Relaxed point defects in Cu2HgSiSe3S (Cm)

Each is one defect in a periodic cell, named by the atoms that it adds and removes. Nearby atoms may have rearranged, and its site needn't be the most stable one. Unless it was free, the lattice is the bulk crystal's, which may come from another functional.

Si in place of one Se atom (Cu12Hg6S6Se17Si7, charge -2), relaxed in r2SCAN:
48
Lattice="3.9569 -8.0505 -5.3687 4.0688 -8.0505 5.3527 -8.0257 -8.0505 0.016" pbc="T T T"
S 3.704 -8.114 -4.216
S -0.219 -12.094 -4.144
Hg -2.167 -16.014 -2.816
Si -1.949 -12.049 -2.844
Hg 1.996 -11.985 -2.704
Si 2.055 -7.924 -2.729
Hg 1.947 -4.374 -2.527
Se -1.988 -18.313 -1.369
Se 2.021 -14.318 -1.365
Se -1.992 -10.28 -1.368
Se 2.028 -17.847 -1.269
Se -1.949 -13.813 -1.337
Se 6.038 -13.828 -1.343
Se -5.975 -9.865 -1.349
Se 2.024 -9.8 -1.298
Se -2.01 -5.767 -1.322
Si 2.037 -6.352 -1.118
Cu -4.043 -13.959 -0.063
Cu 0.042 -6.189 -0.092
Cu 0.003 -1.95 -0.06
Cu -0.007 -22.272 0.011
Cu 4.068 -18.252 -0.036
Cu -0.033 -18.005 0.017
Cu 0.014 -14.191 0.001
Cu 4.004 -13.994 -0.004
Cu -4.016 -10.197 -0.002
Cu 4.033 -10.139 -0.012
Cu -0.016 -9.96 -0.004
Cu -4.032 -5.951 0.01
Se 0.326 -20.13 1.135
Se 4.328 -16.133 1.117
Se -3.665 -16.074 1.164
S -0.195 -16.102 1.228
S -4.206 -12.093 1.247
Se 0.226 -12.082 1.181
S 3.744 -12.065 1.163
Se -3.756 -8.08 1.193
S -0.275 -8.057 1.217
Se 0.273 -4.056 1.166
Si 2.097 -12.064 2.512
Hg 2.024 -7.964 2.491
Si -1.88 -16.13 2.603
Hg 2.101 -16.031 2.552
Si -5.922 -12.051 2.563
Si -1.932 -8.061 2.589
Hg -2.015 -12.025 2.67
Se 2.084 -10.267 3.939
Se -1.942 -14.324 4.02

Si in place of one Se atom (Cu12Hg6S6Se17Si7, charge -1, atomic moments summing to 0.6 μB), relaxed in r2SCAN:
48
Lattice="3.9569 -8.0505 -5.3687 4.0688 -8.0505 5.3527 -8.0257 -8.0505 0.016" pbc="T T T"
S 3.714 -8.085 -4.215
S -0.249 -12.103 -4.149
Hg -2.128 -16.05 -2.821
Si -1.977 -12.058 -2.844
Si 2.051 -7.976 -2.773
Hg 1.944 -12.023 -2.708
Hg 1.917 -4.365 -2.563
Se -1.987 -18.31 -1.355
Se 2.009 -14.327 -1.363
Se -1.986 -10.293 -1.367
Se -5.97 -9.864 -1.375
Se 2.022 -17.857 -1.304
Se -2.016 -13.835 -1.339
Se 6.043 -13.824 -1.335
Se 2.037 -9.821 -1.32
Se -1.932 -5.784 -1.32
Si 2.037 -6.341 -1.157
Cu 0.015 -1.909 -0.087
Cu 0.007 -22.245 0.004
Cu 4.041 -18.256 -0.037
Cu -0.027 -17.996 0.012
Cu -0.024 -14.199 -0.026
Cu -4.06 -13.955 0.027
Cu 4.001 -13.99 -0.011
Cu -4.01 -10.174 -0.019
Cu 4.033 -10.142 -0.016
Cu -0.003 -9.98 -0.019
Cu -3.994 -5.95 -0.011
Cu 0.071 -6.121 0.052
Se 0.287 -20.11 1.144
Se 4.312 -16.128 1.115
Se -3.692 -16.09 1.18
S -0.2 -16.096 1.223
Se 0.252 -12.098 1.167
S 3.766 -12.06 1.159
Se -3.746 -8.068 1.174
S -0.242 -8.084 1.218
Se 0.273 -3.985 1.189
S -4.215 -12.048 1.26
Si 2.116 -12.07 2.513
Si -1.88 -16.116 2.593
Hg 2.068 -16.062 2.557
Si -5.921 -12.041 2.581
Si -1.928 -8.057 2.569
Hg 2.027 -7.987 2.563
Hg -1.977 -12.043 2.654
Se -1.924 -14.32 4.02
Se 2.076 -10.291 3.96

Si in place of one Cu atom (Cu11Hg6S6Se18Si7, charge +3), loosely relaxed in r2SCAN:
48
Lattice="3.9569 -8.0505 -5.3687 4.0688 -8.0505 5.3527 -8.0257 -8.0505 0.016" pbc="T T T"
S -0.252 -12.125 -4.166
S 3.783 -7.936 -4.218
Si -1.883 -12.166 -2.788
Hg 1.972 -12.023 -2.762
Si 1.968 -7.971 -2.802
Hg -1.738 -16.086 -2.634
Se 2.046 -14.281 -1.365
Se -1.991 -10.351 -1.413
Se 2.035 -9.777 -1.376
Se -2.047 -18.351 -1.326
Se -1.976 -13.883 -1.27
Se 6.069 -13.919 -1.322
Se -5.951 -9.847 -1.276
Se 2.015 -6.237 -1.33
Se -2.015 -5.826 -1.303
Se 2.008 -17.808 -1.245
Si 0.007 -22.196 -0.067
Cu 4.004 -18.256 -0.003
Cu -0.081 -17.979 -0.034
Cu 0.053 -14.244 0.01
Cu -4.026 -13.997 0.006
Cu 3.996 -14.024 0.027
Cu -3.933 -10.224 0.002
Cu 3.955 -10.167 0.002
Cu -0.013 -9.972 -0.025
Cu -0.018 -6.129 0.004
Cu -4.049 -5.961 0.011
Cu 0.048 -1.858 0.007
Se 4.273 -16.126 1.135
Se -3.65 -8.097 1.116
Se 0.223 -20.222 1.16
Se -3.769 -16.113 1.163
S -4.177 -12.111 1.223
Se 0.276 -12.109 1.151
S 3.724 -12.093 1.166
S -0.203 -8.063 1.194
Se 0.325 -4.028 1.188
S -0.251 -16.119 1.268
Hg -1.948 -11.768 2.478
Hg 1.98 -8.289 2.48
Si -1.97 -16.178 2.56
Hg 2.016 -16.078 2.619
Si 2.074 -12.097 2.586
Si -5.858 -12.011 2.551
Si -1.874 -8.022 2.583
Hg 5.744 -12.044 2.701
Se -1.988 -14.274 4.019
Se 2.089 -10.354 4.09

Si in place of one Cu atom (Cu11Hg6S6Se18Si7, charge +2, atomic moments summing to 0.6 μB), relaxed in r2SCAN:
48
Lattice="3.9569 -8.0505 -5.3687 4.0688 -8.0505 5.3527 -8.0257 -8.0505 0.016" pbc="T T T"
S -0.272 -12.116 -4.161
S 3.702 -8.102 -4.076
Si -1.915 -12.107 -2.782
Hg 1.951 -12.027 -2.761
Hg -1.901 -16.058 -2.711
Si 1.959 -8.073 -2.736
Se -2.033 -18.334 -1.352
Se 2.062 -14.289 -1.354
Se -2.006 -10.312 -1.378
Se 2.035 -17.828 -1.292
Se -1.984 -13.854 -1.289
Se 6.072 -13.864 -1.299
Se -5.979 -9.799 -1.294
Se 1.995 -9.845 -1.281
Se 2.019 -6.28 -1.319
Se -1.991 -5.812 -1.294
Cu -0.034 -18.03 -0.084
Si 0.111 -22.236 -0.037
Cu 4.014 -18.252 0.001
Cu 0.045 -14.252 -0.028
Cu -4.022 -13.999 0.008
Cu -3.983 -10.189 0.005
Cu 3.988 -10.191 0.001
Cu -0.048 -9.974 0.016
Cu -0.002 -6.16 0.001
Cu -4.042 -5.957 -0.002
Cu 0.015 -1.899 0.012
Cu 4.012 -14.026 0.055
Se 0.305 -12.127 1.131
Se -3.688 -8.076 1.148
Se 0.227 -20.121 1.193
S -0.226 -16.158 1.189
Se -3.754 -16.12 1.156
Se 4.264 -16.145 1.171
S -4.223 -12.097 1.205
S 3.769 -12.098 1.204
S -0.204 -8.069 1.219
Se 0.293 -4.051 1.177
Hg -1.962 -11.785 2.424
Si -1.917 -16.133 2.515
Hg 2.008 -8.165 2.548
Hg 1.981 -16.056 2.602
Si 2.089 -12.092 2.579
Si -5.895 -12.02 2.553
Si -1.887 -8.014 2.582
Hg 5.838 -12.059 2.717
Se -1.841 -14.212 3.837
Se 2.078 -10.33 4.054

Si in place of one Hg atom (Cu12Hg5S6Se18Si7, charge +2), loosely relaxed in r2SCAN:
48
Lattice="3.9569 -8.0505 -5.3687 4.0688 -8.0505 5.3527 -8.0257 -8.0505 0.016" pbc="T T T"
S -0.271 -12.108 -4.166
S -4.013 -16.115 -4.013
Si -2 -12.107 -2.892
Si -2.082 -16.102 -2.793
Hg 1.955 -12.036 -2.758
Si 2.11 -8.044 -2.694
Se -1.998 -18.122 -1.476
Se -1.977 -14.1 -1.466
Se -2 -10.396 -1.356
Se 2.026 -17.887 -1.269
Se 2.005 -14.306 -1.333
Se 6.059 -13.755 -1.319
Se -5.976 -9.829 -1.319
Se 2.033 -9.84 -1.275
Se 2.029 -6.244 -1.316
Se -1.994 -5.826 -1.311
Cu 0.053 -22.307 -0.017
Cu 4.062 -18.234 0.002
Cu -0.054 -17.993 -0.032
Cu -0.024 -14.231 -0.002
Cu -3.966 -14.03 -0.024
Cu 4.009 -13.998 -0.009
Cu -4.005 -10.167 0.006
Cu 4.05 -10.143 -0.008
Cu -0.035 -9.981 0.003
Cu -0.012 -6.17 0.004
Cu -4.043 -5.973 0.001
Cu 0.038 -1.881 0.012
Se 0.225 -20.155 1.109
Se 4.453 -16.111 1.147
Se 0.279 -4.039 1.143
Se -3.756 -16.108 1.201
S -0.202 -16.129 1.233
S -4.176 -12.106 1.186
Se 0.28 -12.1 1.152
S 3.796 -12.089 1.185
S -0.364 -8.082 1.192
Se -3.983 -8.07 1.293
Si -5.89 -12.055 2.488
Si -1.907 -16.103 2.564
Hg 2.082 -16.099 2.579
Si 2.109 -12.079 2.558
Hg -1.956 -12.034 2.612
Hg 5.99 -12.038 2.582
Hg 1.941 -7.984 2.601
Si -1.958 -8.059 2.655
Se -1.927 -14.316 3.984
Se 2.095 -10.277 4.004

Si in place of one Hg atom (Cu12Hg5S6Se18Si7, charge +1, atomic moments summing to 0.7 μB), relaxed in r2SCAN:
48
Lattice="3.9569 -8.0505 -5.3687 4.0688 -8.0505 5.3527 -8.0257 -8.0505 0.016" pbc="T T T"
S -0.269 -12.113 -4.157
S 3.771 -8.052 -4.042
Si -2.084 -16.113 -3
Si -1.986 -12.144 -2.859
Hg 1.95 -12.046 -2.745
Si 1.998 -8.045 -2.73
Se -1.997 -18.111 -1.488
Se -1.989 -14.12 -1.491
Se 2.047 -17.892 -1.295
Se 2.033 -14.321 -1.342
Se 6.059 -13.743 -1.312
Se -1.985 -10.42 -1.337
Se -5.983 -9.824 -1.288
Se 2.02 -9.833 -1.284
Se 2.02 -6.249 -1.33
Se -1.983 -5.822 -1.307
Cu -0.041 -17.971 -0.057
Cu 0.014 -22.289 0.025
Cu 4.051 -18.238 0.008
Cu -0.026 -14.24 -0.046
Cu -3.965 -14.032 -0.033
Cu 4.015 -13.98 -0.007
Cu -3.988 -10.156 0.017
Cu 4.053 -10.139 -0.021
Cu -0.023 -9.987 0.021
Cu 0.002 -6.154 0.005
Cu -4.023 -5.974 0.011
Cu 0.018 -1.868 0.036
Se 0.243 -20.124 1.128
Se -3.732 -16.109 1.205
S -0.221 -16.119 1.231
Se 4.303 -16.108 1.163
S -4.2 -12.106 1.189
Se 0.277 -12.121 1.156
S 3.797 -12.075 1.193
S -0.211 -8.075 1.215
Se 0.274 -4.028 1.158
Se -3.748 -8.069 1.262
Si -5.903 -12.024 2.518
Si -1.904 -16.103 2.587
Hg 2.012 -16.129 2.617
Hg -1.978 -12.062 2.618
Si 2.108 -12.083 2.563
Hg 6.004 -12.032 2.592
Si -1.858 -8.063 2.613
Hg 2.011 -7.98 2.623
Se -1.941 -14.33 4.032
Se 2.093 -10.293 4.017

Hg in place of one Cu atom (Cu23Hg13S12Se36Si12, charge +1), relaxed in r2SCAN:
96
Lattice="-12.0945 0 -5.3367 0.1119 -8.0505 10.7214 0.1119 8.0505 10.7214" pbc="T T T"
Hg -9.85 -0.027 -2.572
Se -10.057 -2.298 -1.28
Se -10.067 2.274 -1.306
Cu -8.052 -1.883 0.017
Cu -8.075 1.897 0.019
Se -11.758 0.001 1.149
Se -3.732 -0.016 1.143
S -8.237 0.007 1.252
S -0.166 -0.186 1.375
Hg -9.943 -3.908 2.543
Si -9.94 0.017 2.56
Si -1.939 -0.042 2.58
Hg -5.97 -0.002 2.666
Hg -9.973 4.01 2.655
Se -5.996 -2.262 4.037
Se -9.992 -1.745 4.044
Se -1.97 1.736 4.044
Se -5.988 2.26 4.046
Se -9.989 6.286 4.042
Se -1.996 -1.793 4.053
Se -9.997 1.767 4.054
Cu -7.922 -5.912 5.418
Cu -8.009 -2.128 5.38
Cu 0.006 -2.129 5.362
Cu -4.01 -1.892 5.367
Cu -4.001 1.899 5.372
Cu -8.01 2.132 5.38
Cu 0.012 2.13 5.368
Cu -8.004 5.909 5.374
Se -3.691 -4.016 6.474
Se -7.685 0.002 6.505
Se -11.691 3.993 6.529
Se -3.668 4.028 6.498
S -8.176 -4.015 6.616
S -0.157 -4.032 6.589
S -4.164 0.002 6.598
S -8.168 4.026 6.619
S -0.15 4.026 6.596
Se -11.744 -3.817 6.674
Si -1.876 -3.994 7.874
Si -5.863 -0.004 7.91
Si -9.867 4.008 7.931
Si -1.852 4.005 7.909
Si -9.844 -3.997 7.96
Hg -5.881 -4.044 8.028
Hg -9.894 -0.011 8.035
Hg -1.893 -0.004 7.991
Hg -5.888 4.004 8.017
Se -2.11 -5.83 9.249
Se -5.959 -6.299 9.396
Se -9.9 -2.25 9.448
Se -1.921 -2.266 9.389
Se -5.909 -1.771 9.384
Se -5.915 1.751 9.401
Se -1.916 2.248 9.39
Se -9.926 2.255 9.418
Se -1.914 5.758 9.409
Se -5.927 6.281 9.392
Hg 0.088 -6.102 10.701
Cu -3.94 -2.13 10.731
Cu 0.076 -1.819 10.663
Cu -7.924 1.876 10.731
Cu 0.071 1.891 10.714
Cu -3.937 2.131 10.73
Cu -3.944 5.912 10.726
Cu 0.091 6.078 10.71
Cu -4.014 -5.951 10.773
Cu -7.886 -1.899 10.751
Se -7.589 4.02 11.833
Se -7.639 -4.027 11.87
Se -11.618 0.007 11.864
Se -3.602 -0.003 11.855
S -4.136 -4.027 11.956
S -8.079 -0.012 11.967
S -0.078 0.022 11.972
S -4.09 4.025 11.965
Si -5.832 -4.032 13.286
Si -9.787 -0.034 13.256
Si -1.79 0.002 13.269
Si -5.792 4.031 13.274
Hg -5.8 -0.01 13.39
Hg -1.821 4.003 13.369
Hg -1.996 -4.029 13.479
Se -9.681 1.813 14.633
Se -5.838 2.266 14.75
Se -5.873 -2.269 14.764
Se -1.85 -1.742 14.778
Se -1.852 1.755 14.762
Cu 0.149 -2.137 16.083
Cu -3.888 -1.896 16.088
Cu -3.868 1.889 16.09
Cu 0.134 2.133 16.067
Se -7.55 -0.006 17.213
S -4.052 0.002 17.315
Hg -1.762 -0.132 18.643
Si -5.742 -0.012 18.638

Cu in place of one Hg atom (Cu25Hg11S12Se36Si12, charge -1), relaxed in r2SCAN:
96
Lattice="-12.0945 0 -5.3367 0.1119 -8.0505 10.7214 0.1119 8.0505 10.7214" pbc="T T T"
Cu -10.161 0.005 -2.784
Se -10.029 2.066 -1.456
Se -10.027 -2.056 -1.449
Cu -11.976 -2.119 -0.032
Cu -8.077 -1.874 -0.032
Cu -8.081 1.861 -0.047
Cu -11.974 2.114 -0.03
Se -3.648 0.007 1.14
Se -11.727 0.004 1.164
S -8.211 -0.001 1.26
S -0.049 0.002 1.322
Si -1.81 0 2.541
Si -9.91 0.001 2.576
Hg -5.901 -0.005 2.621
Hg -9.963 4.026 2.643
Hg -9.971 -4.032 2.651
Se -9.97 -6.29 4.04
Se -5.96 -2.255 4.044
Se -1.928 -1.751 4.039
Se -1.926 1.753 4.039
Se -5.951 2.258 4.038
Se -9.97 6.294 4.03
Se -9.967 -1.767 4.057
Se -9.963 1.773 4.055
Cu -11.956 -6.17 5.427
Cu -8.002 -5.982 5.443
Cu -7.969 -2.137 5.398
Cu -3.953 -1.885 5.367
Cu -11.965 1.896 5.41
Cu -3.941 1.891 5.373
Cu -7.966 2.142 5.389
Cu -8.007 5.987 5.447
Cu -11.958 6.178 5.415
Se -11.688 -4.022 6.523
Se -3.668 -4.013 6.513
Se -7.685 0.006 6.529
Se -11.681 4.041 6.524
Se -3.665 4.028 6.515
S -8.178 -4.04 6.615
S -0.14 -4 6.574
S -4.144 0.004 6.615
S -8.177 4.042 6.614
S -0.14 3.999 6.576
Si -1.833 -4.023 7.905
Si -5.856 0.004 7.922
Si -1.832 4.025 7.908
Si -9.874 -4.115 7.951
Hg -5.93 -4.065 8.017
Hg -1.858 -0.002 8.018
Si -9.87 4.124 7.956
Hg -5.928 4.056 8.019
Hg -9.902 -0.005 8.103
Se -5.891 -6.298 9.422
Se -1.86 -5.793 9.383
Se -9.938 -2.317 9.411
Se -1.902 -2.266 9.403
Se -5.921 -1.769 9.388
Se -5.926 1.776 9.396
Se -9.939 2.321 9.403
Se -1.885 2.271 9.405
Se -1.859 5.8 9.386
Se -5.888 6.301 9.418
Cu -3.879 -5.91 10.733
Cu -3.929 -2.135 10.73
Cu -7.955 -1.903 10.729
Cu 0.101 -1.887 10.73
Cu -7.956 1.905 10.734
Cu -3.931 2.139 10.721
Cu -3.873 5.916 10.739
Se -7.622 -4.049 11.848
Se -11.659 0.002 11.87
Se -3.621 0.007 11.861
Se -7.628 4.051 11.855
S -4.099 -4.019 11.98
S -8.127 0.002 11.953
S -0.082 0.002 11.979
S -4.098 4.024 11.977
Si -5.815 -4.024 13.281
Si -9.831 0.004 13.269
Si -1.8 0.006 13.273
Si -5.814 4.03 13.279
Hg -1.804 -4.052 13.374
Hg -5.86 -0.006 13.38
Hg -1.802 4.042 13.372
Se -1.86 -1.764 14.744
Se -5.892 -2.26 14.773
Se -1.872 1.771 14.756
Se -5.889 2.263 14.761
Cu 0.142 -2.144 16.078
Cu -3.888 -1.899 16.083
Cu -3.897 1.903 16.094
Cu 0.134 2.141 16.073
S -4.115 -0.002 17.311
Se -7.749 0.007 17.396
Si -5.828 0.001 18.633
Hg -1.848 -0.003 18.694

One Cu vacancy (Cu23Hg12S12Se36Si12, charge -1), relaxed in r2SCAN:
95
Lattice="-12.0945 0 -5.3367 0.1119 -8.0505 10.7214 0.1119 8.0505 10.7214" pbc="T T T"
Hg -10.145 0.038 -2.789
Se -10.051 -2.225 -1.341
Se -10.028 2.278 -1.326
Cu -8.07 -1.897 0.008
Cu -8.044 1.89 0.01
Se -11.747 0.007 1.141
Se -3.714 0.019 1.122
S -8.218 0.002 1.249
S -0.254 0.023 1.193
Si -1.884 -0.025 2.534
Si -9.927 -0.013 2.552
Hg -5.912 0 2.637
Hg -9.993 -4.128 2.743
Hg -9.931 4.022 2.677
Se -5.988 -2.256 4.029
Se -9.999 -1.777 4.025
Se -1.984 -1.768 4.038
Se -9.999 1.75 4.043
Se -1.966 1.752 4.017
Se -5.981 2.266 4.031
Se -9.992 6.288 4.036
Se -10.066 -6.349 4.105
Cu -8.032 -5.917 5.346
Cu 0.026 2.139 5.339
Cu -8.014 -2.126 5.367
Cu 0.02 -2.135 5.351
Cu -4.002 -1.891 5.365
Cu -3.979 1.886 5.358
Cu -8.009 2.132 5.371
Cu -8.008 5.929 5.376
Se -11.61 -4.085 6.455
Se -3.677 -4.016 6.494
Se -7.685 0.003 6.512
Se -11.694 4.027 6.504
Se -3.663 4.028 6.485
S -8.152 -4.015 6.612
S -0.16 -4.013 6.597
S -4.155 0.006 6.607
S -8.172 4.029 6.609
S -0.135 4.024 6.597
Si -9.871 -3.998 7.915
Si -1.865 -4.037 7.914
Si -5.859 -0.005 7.916
Si -9.876 4.046 7.922
Si -1.845 4.039 7.897
Hg -5.896 -4.047 8.012
Hg -1.859 -0.009 8.023
Hg -5.878 4.022 8.012
Hg -9.907 -0.005 8.05
Se -5.893 -6.294 9.412
Se -1.784 -5.71 9.445
Se -9.901 -2.257 9.431
Se -1.878 -2.256 9.394
Se -5.882 -1.767 9.398
Se -5.931 1.763 9.398
Se -9.946 2.282 9.404
Se -1.92 2.276 9.381
Se -1.911 5.807 9.373
Se -5.928 6.288 9.394
Cu -3.848 -5.89 10.665
Cu -3.874 -2.136 10.744
Cu -7.892 -1.886 10.747
Cu -7.959 1.905 10.738
Cu 0.072 1.89 10.716
Cu -3.944 2.134 10.727
Cu -3.932 5.925 10.727
Cu 0.071 6.163 10.726
Cu 0.112 -1.929 10.794
Se -7.598 -4.023 11.868
Se -11.616 0.001 11.879
Se -3.606 0.008 11.865
Se -7.659 4.033 11.885
S -4.065 -4.024 11.979
S -8.095 0.009 11.969
S -0.087 0.005 11.961
S -4.108 4.033 11.965
Hg -1.676 -4.066 13.295
Si -5.773 -4.017 13.276
Si -9.792 0.027 13.295
Si -1.787 -0.009 13.276
Si -5.819 4.027 13.268
Hg -5.836 -0.007 13.384
Hg -1.808 4.018 13.381
Se -1.834 -1.795 14.724
Se -5.852 -2.261 14.775
Se -1.858 1.753 14.761
Se -5.876 2.27 14.759
Cu 0.156 -2.133 16.085
Cu -3.834 -1.874 16.09
Cu -3.883 1.89 16.096
Cu 0.128 2.134 16.094
Se -7.582 0.012 17.243
S -4.019 0.004 17.351
Si -5.746 0.003 18.631
Hg -1.708 0.1 18.819
